Relaxed point defects in BiAg6CO11 (Imm2)

Each is one defect in a periodic cell, named by the atoms that it adds and removes. Nearby atoms may have rearranged, and its site needn't be the most stable one. Unless it was free, the lattice is the bulk crystal's, which may come from another functional.

One O vacancy (Ag24Bi4C4O43, net moment 1 μB), relaxed in r2SCAN+rVV10:
75
Lattice="-7.0471 -6.9471 0 7.0471 -6.9471 0 0 0 10.052" pbc="T T T"
Ag -3.532 -6.987 0.006
Bi -0.001 -6.984 0.027
Ag 3.533 -6.971 0.001
Bi -0.001 -0.032 0.03
O 3.311 -10.305 1.222
O -3.317 -10.249 1.208
O -5.046 -6.923 1.41
O -2.036 -6.932 1.408
O 2.037 -6.93 1.402
O 5.042 -6.923 1.403
O 0.005 -4.956 1.442
O -0.001 -1.876 1.36
O -0.004 -11.961 1.526
O -0.002 -8.802 1.551
Ag 1.756 -12.142 2.535
Ag -5.275 -8.665 2.517
Ag 5.274 -8.661 2.515
Ag -1.766 -5.193 2.516
Ag 1.768 -5.194 2.503
Ag -1.754 -12.15 2.551
Ag -1.748 -8.635 2.57
Ag 1.749 -8.637 2.569
O -1.488 -10.399 3.644
O 1.483 -10.406 3.643
O -3.52 -8.429 3.605
O 3.522 -8.43 3.605
O -3.545 -5.446 3.597
O 3.521 -5.435 3.577
O -1.487 -3.452 3.605
O 1.488 -3.469 3.59
O -1.1 -6.87 4.396
O 1.106 -6.881 4.392
O 6.012 -6.927 4.547
Ag -0.001 -10.37 5.04
Ag -3.49 -6.953 5.033
C 0.003 -6.914 5.048
Ag 3.484 -6.95 5.027
Bi 3.511 -3.5 5.048
Ag 0.007 -3.434 5.01
O -6.044 -7.671 5.079
Bi -3.514 -3.505 5.052
C 7.035 -6.935 5.299
O 0.005 -6.993 6.33
O -0.001 -13.094 6.362
O -1.473 -10.375 6.444
O 1.474 -10.39 6.441
O -3.411 -5.461 6.396
O 3.408 -5.465 6.396
O -1.48 -3.472 6.426
O 1.487 -3.492 6.433
O -3.496 -8.445 6.495
O 3.522 -8.446 6.487
Ag -1.726 -8.651 7.51
Ag 1.733 -8.654 7.504
Ag -1.712 -5.248 7.496
Ag 1.72 -5.249 7.5
Ag 1.682 -12.163 7.61
Ag -1.681 -12.149 7.599
Ag -1.788 -1.778 7.585
Ag 1.78 -1.766 7.559
O 0.001 -8.955 8.59
O 2.04 -6.963 8.647
O 0.005 -4.984 8.609
O 0.002 -1.968 8.623
O -5.029 -7.026 8.685
O -2.034 -6.965 8.653
O 5.033 -7.017 8.682
O -2.702 -3.614 9.305
O 2.688 -3.641 9.311
O -2.165 -10.933 9.476
O 2.155 -10.933 9.474
C -3.318 -10.575 10.033
C 3.308 -10.585 10.034
Ag -0.008 -10.524 10.026
Ag 0.012 -3.478 10.036
